Relaxed structures: Fm-3m NaI(100) on Fm-3m PbTe(100)

5 cells of NaI(100) on 5 of PbTe(100), with [03-1] along [01-3]; the film is strained by +2.0% and +2.0% in the plane and −0.6% along its normal. The learned potential PET-MAD placed the film on the substrate, for up to three pairs of terminations. DFT then relaxed up to 6 Å on each side of the interface, with the rest of the substrate held and the rest of the film rigid, and the same atoms of each slab alone.

The interface (30 I, 30 Na, 35 Pb and 35 Te atoms), relaxed in r2SCAN+rVV10:
130
Lattice="4.6017 9.2034 0 -9.2034 4.6017 0 0 0 53.76" pbc="T T F"
Te -2.306 2.303 7.407
Te -6.907 6.905 7.407
Te -2.306 6.905 7.407
Te 2.296 6.905 7.407
Te -2.306 11.506 7.407
Pb -0.006 0.011 7.557
Pb -4.607 4.613 7.557
Pb -0.006 4.613 7.557
Pb -4.607 9.214 7.557
Pb -0.006 9.214 7.557
Pb -2.298 2.302 10.529
Pb -6.9 6.903 10.529
Pb -2.298 6.903 10.529
Pb 2.304 6.903 10.529
Pb -2.298 11.505 10.529
Te -4.602 4.597 10.629
Te 0 4.597 10.629
Te -4.602 9.199 10.629
Te 0 9.199 10.629
Te -4.602 13.801 10.629
Pb 0 0 13.922
Te -2.301 2.301 13.922
Pb -4.602 4.602 13.922
Pb 0 4.602 13.922
Te -6.902 6.902 13.922
Te -2.301 6.902 13.922
Te 2.301 6.902 13.922
Pb -4.602 9.203 13.922
Pb 0 9.203 13.922
Te -2.301 11.504 13.922
Te 0 0 17.176
Pb -2.301 2.301 17.176
Te -4.602 4.602 17.176
Te 0 4.602 17.176
Pb -6.902 6.902 17.176
Pb -2.301 6.902 17.176
Pb 2.301 6.902 17.176
Te -4.602 9.203 17.176
Te 0 9.203 17.176
Pb -2.301 11.504 17.176
Pb 0 0 20.43
Te -2.301 2.301 20.43
Pb -4.602 4.602 20.43
Pb 0 4.602 20.43
Te -6.902 6.902 20.43
Te -2.301 6.902 20.43
Te 2.301 6.902 20.43
Pb -4.602 9.203 20.43
Pb 0 9.203 20.43
Te -2.301 11.504 20.43
Te -4.618 4.592 23.746
Te -0.004 4.593 23.674
Te -0.008 9.206 23.744
Pb -2.292 2.306 23.784
Pb -6.913 6.913 23.787
Pb -2.291 6.882 23.78
Pb 2.278 6.886 23.784
Te -4.6 9.201 23.755
Pb -2.3 11.493 23.772
Te -4.603 13.789 23.757
Pb -4.654 4.623 26.815
Pb -0.001 4.587 26.798
Pb -4.547 9.182 26.823
Pb 0.033 9.251 26.821
Pb -4.614 13.742 26.816
Te -2.276 2.304 26.9
Te -6.91 6.926 26.916
Te -2.297 6.864 26.886
Te 2.259 6.895 26.904
Te -2.304 11.492 27.001
I 0.011 4.39 30.368
Na -2.282 11.29 30.42
I -6.368 5.247 30.506
Na 0.541 7.574 30.521
Na -5.987 8.456 30.528
I 0.883 10.753 30.516
I -5.437 11.779 30.537
Na -0.495 1.177 30.559
Na -3.177 4.89 30.551
I -2.796 8.125 30.556
I -0.442 1.189 33.684
Na 0.018 4.388 33.653
I -3.179 4.835 33.684
Na -6.413 5.279 33.651
I 0.479 7.575 33.679
Na -2.753 8.09 33.667
I -5.997 8.518 33.68
Na 0.909 10.806 33.657
I -2.28 11.29 33.694
Na -5.48 11.747 33.659
Na -0.444 1.16 36.853
I 0.017 4.381 36.853
Na -3.205 4.841 36.853
I -6.426 5.301 36.853
Na 0.477 7.602 36.853
I -2.744 8.062 36.853
Na -5.966 8.522 36.853
I 0.937 10.823 36.853
Na -2.284 11.283 36.853
I -5.505 11.744 36.853
I -0.444 1.16 40.024
Na 0.017 4.381 40.024
I -3.205 4.841 40.024
Na -6.426 5.301 40.024
I 0.477 7.602 40.024
Na -2.744 8.062 40.024
I -5.966 8.522 40.024
Na 0.937 10.823 40.024
I -2.284 11.283 40.024
Na -5.505 11.744 40.024
Na -0.426 1.167 43.222
I 0.022 4.382 43.161
Na -3.187 4.849 43.222
I -6.421 5.302 43.161
Na 0.494 7.61 43.222
I -2.739 8.063 43.161
Na -5.948 8.53 43.222
I 0.942 10.824 43.161
Na -2.267 11.291 43.222
I -5.5 11.744 43.161
Na 0.028 4.384 46.245
Na -6.415 5.304 46.245
Na -2.733 8.065 46.245
Na 0.948 10.826 46.245
Na -5.494 11.746 46.245
I -0.433 1.159 46.408
I -3.194 4.841 46.408
I 0.487 7.602 46.408
I -5.955 8.522 46.408
I -2.274 11.283 46.408

The strained slab of Fm-3m NaI(100) alone (30 I and 30 Na atoms), relaxed in r2SCAN+rVV10:
60
Lattice="4.6017 9.2034 0 -9.2034 4.6017 0 0 0 30.24" pbc="T T F"
I 0.022 4.383 7.151
I -6.421 5.303 7.151
I -2.739 8.064 7.151
I 0.942 10.825 7.151
I -5.5 11.746 7.151
Na -0.439 1.163 7.314
Na -3.2 4.844 7.314
Na 0.482 7.605 7.314
Na -5.961 8.525 7.314
Na -2.279 11.286 7.314
Na 0.018 4.384 10.338
Na -6.425 5.304 10.338
Na -2.743 8.065 10.338
Na 0.938 10.826 10.338
Na -5.504 11.747 10.338
I -0.443 1.163 10.399
I -3.204 4.845 10.399
I 0.477 7.606 10.399
I -5.965 8.526 10.399
I -2.284 11.287 10.399
Na -0.448 1.163 13.535
I 0.012 4.384 13.535
Na -3.209 4.844 13.535
I -6.43 5.304 13.535
Na 0.472 7.605 13.535
I -2.749 8.065 13.535
Na -5.97 8.525 13.535
I 0.933 10.826 13.535
Na -2.288 11.286 13.535
I -5.51 11.747 13.535
I -0.448 1.163 16.706
Na 0.012 4.384 16.706
I -3.209 4.844 16.706
Na -6.43 5.304 16.706
I 0.472 7.605 16.706
Na -2.749 8.065 16.706
I -5.97 8.525 16.706
Na 0.933 10.826 16.706
I -2.288 11.286 16.706
Na -5.51 11.747 16.706
I 0.017 4.385 19.842
I -6.425 5.305 19.842
I -2.744 8.066 19.842
I 0.938 10.827 19.842
I -5.505 11.747 19.842
Na -0.431 1.17 19.903
Na -3.192 4.852 19.903
Na 0.49 7.613 19.903
Na -5.953 8.533 19.903
Na -2.271 11.294 19.903
Na 0.024 4.387 22.926
Na -6.419 5.307 22.926
Na -2.737 8.068 22.926
Na 0.944 10.829 22.926
Na -5.498 11.749 22.926
I -0.437 1.162 23.089
I -3.198 4.844 23.089
I 0.483 7.605 23.089
I -5.959 8.525 23.089
I -2.278 11.286 23.089
